Relaxed structures from a DFT study of Mg on Zn's site at the I2 stacking fault on (0001) in ZnO (P63mc)

They can include metastable forms and reference structures, such as a clean host or a free molecule. Learned potentials proposed many of the starting structures, and made any amorphous part.

A guest at one site (MgO120Zn119), relaxed in r2SCAN:
240
Lattice="9.7068 -5.6042 0 0 11.2085 0 -1.6178 -0.934 26.0828" pbc="T T T"
O 4.853 -2.802 1.966
O 8.089 -2.802 1.965
O 0 0 1.964
O 3.235 0.001 1.966
O 6.47 0 1.964
O 1.618 2.802 1.966
O 4.852 2.802 1.966
O 8.088 2.802 1.966
O 0 5.604 1.966
O 3.235 5.604 1.964
O 6.471 5.604 1.966
O 1.617 8.407 1.966
Zn 6.471 -3.736 2.595
Zn 1.617 -0.934 2.595
Zn 4.853 -0.934 2.595
Zn 8.088 -0.934 2.595
Zn 0 1.868 2.595
Zn 3.235 1.868 2.598
Zn 6.471 1.868 2.595
Zn 1.617 4.67 2.595
Zn 4.853 4.67 2.595
Zn 8.089 4.671 2.595
Zn 0 7.472 2.595
Zn 3.235 7.472 2.595
O 6.471 -3.736 4.572
O 1.618 -0.934 4.572
O 4.853 -0.934 4.572
O 8.089 -0.934 4.572
O 0 1.868 4.572
O 3.235 1.868 4.574
O 6.471 1.868 4.572
O 1.618 4.67 4.572
O 4.853 4.67 4.572
O 8.089 4.671 4.572
O 0 7.473 4.572
O 3.235 7.472 4.572
Zn 4.853 -2.802 5.202
Zn 8.089 -2.802 5.202
Zn 0 0 5.202
Zn 3.235 0 5.203
Zn 6.471 0 5.202
Zn 1.617 2.803 5.203
Zn 4.854 2.803 5.203
Zn 8.089 2.802 5.202
Zn 0 5.604 5.202
Zn 3.235 5.604 5.202
Zn 6.471 5.605 5.202
Zn 1.618 8.407 5.202
O 4.853 -2.802 7.179
O 8.089 -2.802 7.179
O 0 0 7.179
O 3.235 0 7.18
O 6.471 0 7.179
O 1.617 2.802 7.18
O 4.853 2.802 7.18
O 8.089 2.802 7.179
O 0 5.604 7.179
O 3.235 5.604 7.179
O 6.471 5.604 7.179
O 1.617 8.407 7.179
Zn 6.471 -3.736 7.809
Zn 1.617 -0.934 7.809
Zn 4.853 -0.934 7.809
Zn 8.089 -0.934 7.809
Zn -0.001 1.868 7.809
Zn 3.235 1.868 7.809
Zn 6.471 1.868 7.809
Zn 1.617 4.671 7.809
Zn 4.853 4.671 7.809
Zn 8.089 4.67 7.809
Zn 0 7.472 7.809
Zn 3.235 7.473 7.809
O 6.471 -3.736 9.786
O 1.618 -0.934 9.786
O 4.853 -0.934 9.786
O 8.089 -0.934 9.786
O 0 1.868 9.786
O 3.235 1.868 9.786
O 6.471 1.868 9.786
O 1.618 4.67 9.786
O 4.853 4.671 9.786
O 8.089 4.671 9.786
O 0 7.472 9.786
O 3.235 7.472 9.786
Zn 4.853 -2.802 10.417
Zn 8.089 -2.802 10.417
Zn 0 0 10.418
Zn 3.235 0 10.418
Zn 6.471 0 10.418
Zn 1.618 2.802 10.418
Zn 4.853 2.802 10.418
Zn 8.089 2.803 10.417
Zn 0 5.604 10.417
Zn 3.235 5.604 10.418
Zn 6.471 5.605 10.417
Zn 1.618 8.407 10.417
O 4.852 -2.802 12.399
O 8.088 -2.802 12.399
O 0 0 12.4
O 3.235 0 12.4
O 6.47 0.001 12.399
O 1.617 2.802 12.4
O 4.853 2.802 12.399
O 8.089 2.802 12.399
O -0.001 5.604 12.399
O 3.235 5.604 12.399
O 6.471 5.605 12.399
O 1.617 8.406 12.399
Zn 8.089 -4.67 13.032
Zn 3.235 -1.868 13.032
Zn 6.47 -1.868 13.031
Zn 1.617 0.934 13.033
Zn 4.853 0.935 13.032
Zn 8.089 0.934 13.031
Zn -0.001 3.736 13.032
Zn 3.235 3.736 13.032
Zn 6.471 3.737 13.031
Zn 1.617 6.538 13.031
Zn 4.853 6.538 13.031
Zn 0 9.341 13.032
O 8.089 -4.67 15.014
O 3.234 -1.867 15.014
O 6.47 -1.868 15.013
O 1.617 0.934 15.014
O 4.852 0.935 15.014
O 8.088 0.934 15.013
O -0.001 3.735 15.014
O 3.235 3.735 15.014
O 6.471 3.737 15.013
O 1.617 6.538 15.013
O 4.853 6.538 15.013
O 0 9.341 15.014
Zn 6.471 -3.736 15.644
Zn 1.617 -0.933 15.648
Zn 4.853 -0.934 15.644
Zn 8.088 -0.934 15.644
Zn 0 1.868 15.648
Zn 3.234 1.868 15.648
Zn 6.47 1.868 15.644
Zn 1.617 4.67 15.644
Zn 4.853 4.67 15.644
Zn 8.089 4.671 15.644
Zn 0 7.473 15.644
Zn 3.235 7.473 15.644
O 6.471 -3.736 17.621
O 1.617 -0.932 17.625
O 4.853 -0.934 17.621
O 8.088 -0.934 17.62
O 0.001 1.867 17.625
O 3.233 1.867 17.625
O 6.47 1.868 17.62
O 1.617 4.67 17.621
O 4.853 4.67 17.62
O 8.088 4.67 17.621
O 0 7.473 17.62
O 3.235 7.473 17.62
Zn 8.088 0.934 18.25
Zn 4.853 6.538 18.25
Zn 8.088 -4.67 18.251
Zn 3.235 -1.868 18.251
Zn 6.47 -1.868 18.251
Zn 1.617 0.934 18.264
Zn 4.853 0.934 18.251
Zn -0.001 3.736 18.251
Zn 3.235 3.737 18.251
Zn 6.471 3.736 18.251
Zn 1.617 6.538 18.251
Zn -0.001 9.34 18.251
O 8.086 -4.67 20.228
O 3.236 -1.87 20.228
O 6.47 -1.867 20.227
O 1.617 0.934 20.243
O 4.855 0.934 20.228
O 8.088 0.934 20.226
O -0.002 3.738 20.228
O 3.236 3.738 20.228
O 6.472 3.737 20.227
O 1.617 6.537 20.227
O 4.853 6.538 20.226
O -0.001 9.339 20.228
Zn 6.469 -3.735 20.857
Zn 1.617 -0.943 20.862
Zn 4.852 -0.933 20.859
Zn 8.087 -0.933 20.857
Zn -0.008 1.873 20.863
Zn 3.243 1.873 20.862
Zn 6.473 1.869 20.857
Zn 1.617 4.67 20.859
Zn 4.855 4.672 20.857
Zn 8.089 4.671 20.859
Zn -0.001 7.47 20.857
Zn 3.235 7.47 20.857
O 6.468 -3.734 22.834
O 1.617 -0.928 22.838
O 4.849 -0.932 22.836
O 8.085 -0.933 22.834
O 0.004 1.866 22.838
O 3.23 1.866 22.838
O 6.473 1.871 22.834
O 1.617 4.666 22.836
O 4.856 4.672 22.834
O 8.092 4.672 22.836
O 0 7.469 22.834
O 3.234 7.469 22.834
Zn 8.086 -4.663 23.462
Zn 3.23 -1.873 23.462
Zn 6.466 -1.866 23.465
Mg 1.617 0.934 23.455
Zn 4.854 0.941 23.462
Zn 8.088 0.934 23.467
Zn -0.008 3.735 23.462
Zn 3.242 3.735 23.462
Zn 6.475 3.739 23.465
Zn 1.617 6.534 23.465
Zn 4.853 6.538 23.467
Zn 0.005 9.335 23.462
O 8.09 -4.669 25.44
O 3.234 -1.867 25.44
O 6.471 -1.868 25.441
O 1.617 0.934 25.424
O 4.852 0.935 25.44
O 8.089 0.934 25.442
O -0.001 3.735 25.441
O 3.235 3.735 25.44
O 6.471 3.736 25.441
O 1.617 6.538 25.441
O 4.853 6.538 25.442
O 0.001 9.341 25.44
Zn 3.235 -3.735 26.071
Zn 6.472 -3.736 26.071
Zn -1.618 -0.934 26.069
Zn 1.617 -0.927 26.073
Zn 4.852 -0.934 26.069
Zn 0.006 1.865 26.073
Zn 3.229 1.865 26.073
Zn 6.469 1.868 26.071
Zn -1.617 4.669 26.071
Zn 1.617 4.67 26.07
Zn 4.852 4.669 26.071
Zn 0 7.474 26.071

A guest at one site (MgO120Zn119), relaxed in r2SCAN:
240
Lattice="9.7068 -5.6042 0 0 11.2085 0 -1.6178 -0.934 26.0828" pbc="T T T"
O 0 0 1.948
O 4.853 -2.802 1.965
O 8.09 -2.803 1.964
O 3.234 -0.001 1.964
O 6.471 0 1.966
O 1.616 2.802 1.964
O 4.853 2.802 1.965
O 8.089 2.804 1.964
O 0 5.604 1.965
O 3.236 5.604 1.966
O 6.472 5.603 1.964
O 1.618 8.408 1.964
Zn 6.472 -3.736 2.593
Zn 1.612 -0.93 2.597
Zn 4.852 -0.934 2.595
Zn 8.089 -0.935 2.595
Zn 0 1.861 2.597
Zn 3.235 1.868 2.593
Zn 6.472 1.869 2.595
Zn 1.617 4.669 2.595
Zn 4.855 4.671 2.595
Zn 8.095 4.674 2.597
Zn 0 7.473 2.593
Zn 3.235 7.473 2.595
O 6.472 -3.736 4.571
O 1.617 -0.933 4.572
O 4.854 -0.934 4.572
O 8.09 -0.934 4.572
O 0 1.868 4.572
O 3.236 1.868 4.571
O 6.472 1.869 4.572
O 1.618 4.671 4.572
O 4.854 4.67 4.572
O 8.09 4.671 4.572
O 0 7.473 4.571
O 3.236 7.473 4.572
Zn 4.854 -2.802 5.201
Zn 8.089 -2.802 5.201
Zn 0 0 5.204
Zn 3.236 0.001 5.201
Zn 6.472 0 5.201
Zn 1.618 2.803 5.201
Zn 4.853 2.802 5.201
Zn 8.089 2.802 5.201
Zn 0 5.605 5.201
Zn 3.236 5.605 5.201
Zn 6.472 5.605 5.201
Zn 1.618 8.407 5.201
O 4.854 -2.802 7.178
O 8.089 -2.802 7.178
O 0 0 7.18
O 3.236 0 7.178
O 6.472 0 7.178
O 1.618 2.802 7.178
O 4.854 2.802 7.178
O 8.089 2.803 7.178
O 0 5.605 7.178
O 3.236 5.605 7.178
O 6.472 5.605 7.178
O 1.618 8.407 7.178
Zn 6.472 -3.736 7.809
Zn 1.619 -0.934 7.809
Zn 4.854 -0.934 7.808
Zn 8.089 -0.934 7.808
Zn 0 1.869 7.809
Zn 3.236 1.868 7.809
Zn 6.471 1.868 7.808
Zn 1.618 4.671 7.808
Zn 4.854 4.671 7.808
Zn 8.089 4.67 7.809
Zn 0 7.473 7.808
Zn 3.236 7.473 7.808
O 6.472 -3.736 9.785
O 1.618 -0.934 9.786
O 4.854 -0.934 9.785
O 8.089 -0.934 9.785
O 0.001 1.869 9.786
O 3.236 1.868 9.785
O 6.472 1.868 9.785
O 1.618 4.671 9.785
O 4.854 4.671 9.785
O 8.089 4.671 9.786
O 0 7.473 9.785
O 3.236 7.473 9.785
Zn 4.854 -2.802 10.417
Zn 8.089 -2.802 10.417
Zn 0 0 10.417
Zn 3.236 0 10.417
Zn 6.472 0 10.417
Zn 1.618 2.803 10.417
Zn 4.854 2.803 10.417
Zn 8.089 2.802 10.417
Zn 0 5.605 10.417
Zn 3.236 5.605 10.417
Zn 6.472 5.605 10.417
Zn 1.618 8.407 10.417
O 4.853 -2.802 12.399
O 8.089 -2.802 12.399
O 0 0 12.399
O 3.236 0 12.399
O 6.471 0 12.399
O 1.618 2.802 12.399
O 4.854 2.802 12.399
O 8.089 2.802 12.399
O 0 5.604 12.399
O 3.236 5.604 12.399
O 6.471 5.604 12.399
O 1.618 8.406 12.399
Zn 8.089 -4.67 13.031
Zn 3.236 -1.868 13.031
Zn 6.471 -1.868 13.031
Zn 1.618 0.934 13.031
Zn 4.854 0.934 13.031
Zn 8.089 0.934 13.031
Zn 0 3.736 13.031
Zn 3.236 3.736 13.031
Zn 6.472 3.736 13.031
Zn 1.618 6.538 13.031
Zn 4.854 6.538 13.031
Zn 0 9.341 13.031
O 8.089 -4.67 15.013
O 3.235 -1.868 15.013
O 6.471 -1.868 15.013
O 1.618 0.934 15.014
O 4.854 0.934 15.013
O 8.089 0.934 15.013
O 0 3.736 15.013
O 3.236 3.736 15.013
O 6.471 3.736 15.013
O 1.618 6.538 15.013
O 4.854 6.538 15.013
O 0 9.34 15.013
Zn 6.472 -3.736 15.645
Zn 1.617 -0.934 15.645
Zn 4.853 -0.934 15.644
Zn 8.089 -0.934 15.644
Zn 0 1.868 15.645
Zn 3.236 1.868 15.644
Zn 6.471 1.869 15.645
Zn 1.618 4.67 15.644
Zn 4.854 4.67 15.645
Zn 8.089 4.67 15.645
Zn 0 7.473 15.645
Zn 3.236 7.472 15.644
O 6.472 -3.737 17.622
O 1.617 -0.935 17.622
O 4.853 -0.934 17.621
O 8.089 -0.934 17.621
O -0.001 1.867 17.622
O 3.235 1.868 17.621
O 6.471 1.869 17.622
O 1.618 4.67 17.621
O 4.854 4.67 17.622
O 8.089 4.67 17.622
O 0 7.473 17.622
O 3.236 7.472 17.621
Zn 8.089 -4.671 18.254
Zn 3.235 -1.868 18.251
Zn 6.471 -1.868 18.25
Zn 1.618 0.934 18.251
Zn 4.853 0.934 18.25
Zn 8.089 0.934 18.251
Zn 0 3.736 18.25
Zn 3.236 3.736 18.251
Zn 6.472 3.737 18.254
Zn 1.618 6.538 18.25
Zn 4.854 6.538 18.251
Zn -0.001 9.341 18.254
O 8.089 -4.672 20.231
O 3.235 -1.868 20.227
O 6.472 -1.868 20.227
O 1.618 0.934 20.228
O 4.854 0.934 20.227
O 8.089 0.934 20.228
O 0 3.736 20.227
O 3.236 3.736 20.227
O 6.473 3.737 20.231
O 1.618 6.539 20.227
O 4.854 6.538 20.227
O -0.002 9.341 20.231
Zn 6.471 -3.736 20.858
Zn 1.618 -0.934 20.858
Zn 4.854 -0.934 20.856
Zn 8.089 -0.934 20.857
Zn 0 1.868 20.858
Zn 3.236 1.868 20.857
Zn 6.471 1.868 20.858
Zn 1.618 4.67 20.856
Zn 4.853 4.67 20.858
Zn 8.089 4.67 20.87
Zn 0 7.472 20.858
Zn 3.236 7.472 20.857
O 6.47 -3.734 22.834
O 1.62 -0.934 22.834
O 4.853 -0.934 22.833
O 8.089 -0.933 22.834
O 0.001 1.87 22.834
O 3.235 1.867 22.834
O 6.47 1.866 22.834
O 1.618 4.67 22.833
O 4.851 4.67 22.834
O 8.089 4.67 22.849
O 0.001 7.47 22.834
O 3.237 7.472 22.834
Zn 8.089 -4.661 23.469
Zn 3.238 -1.869 23.464
Zn 6.471 -1.866 23.464
Zn 1.617 0.934 23.466
Zn 4.852 0.933 23.464
Zn 8.089 0.935 23.466
Zn 0 3.738 23.464
Zn 3.234 3.735 23.464
Zn 6.463 3.732 23.469
Zn 1.62 6.537 23.464
Zn 4.854 6.538 23.466
Zn 0.008 9.336 23.469
O 8.089 -4.676 25.445
O 3.239 -1.87 25.44
O 6.472 -1.864 25.44
O 1.614 0.932 25.442
O 4.85 0.933 25.44
O 8.089 0.938 25.442
O -0.001 3.74 25.44
O 3.233 3.734 25.44
O 6.476 3.739 25.445
O 1.621 6.537 25.44
O 4.857 6.536 25.442
O -0.005 9.343 25.445
Zn 3.24 -3.738 26.072
Zn 6.476 -3.731 26.068
Zn 1.62 -0.941 26.068
Zn 4.854 -0.934 26.073
Zn -0.006 1.873 26.068
Zn 3.231 1.866 26.072
Zn 6.464 1.87 26.068
Zn -1.618 4.675 26.072
Zn 1.618 4.67 26.073
Zn 4.852 4.663 26.068
Mg 8.089 4.67 26.062
Zn 0.007 7.474 26.068
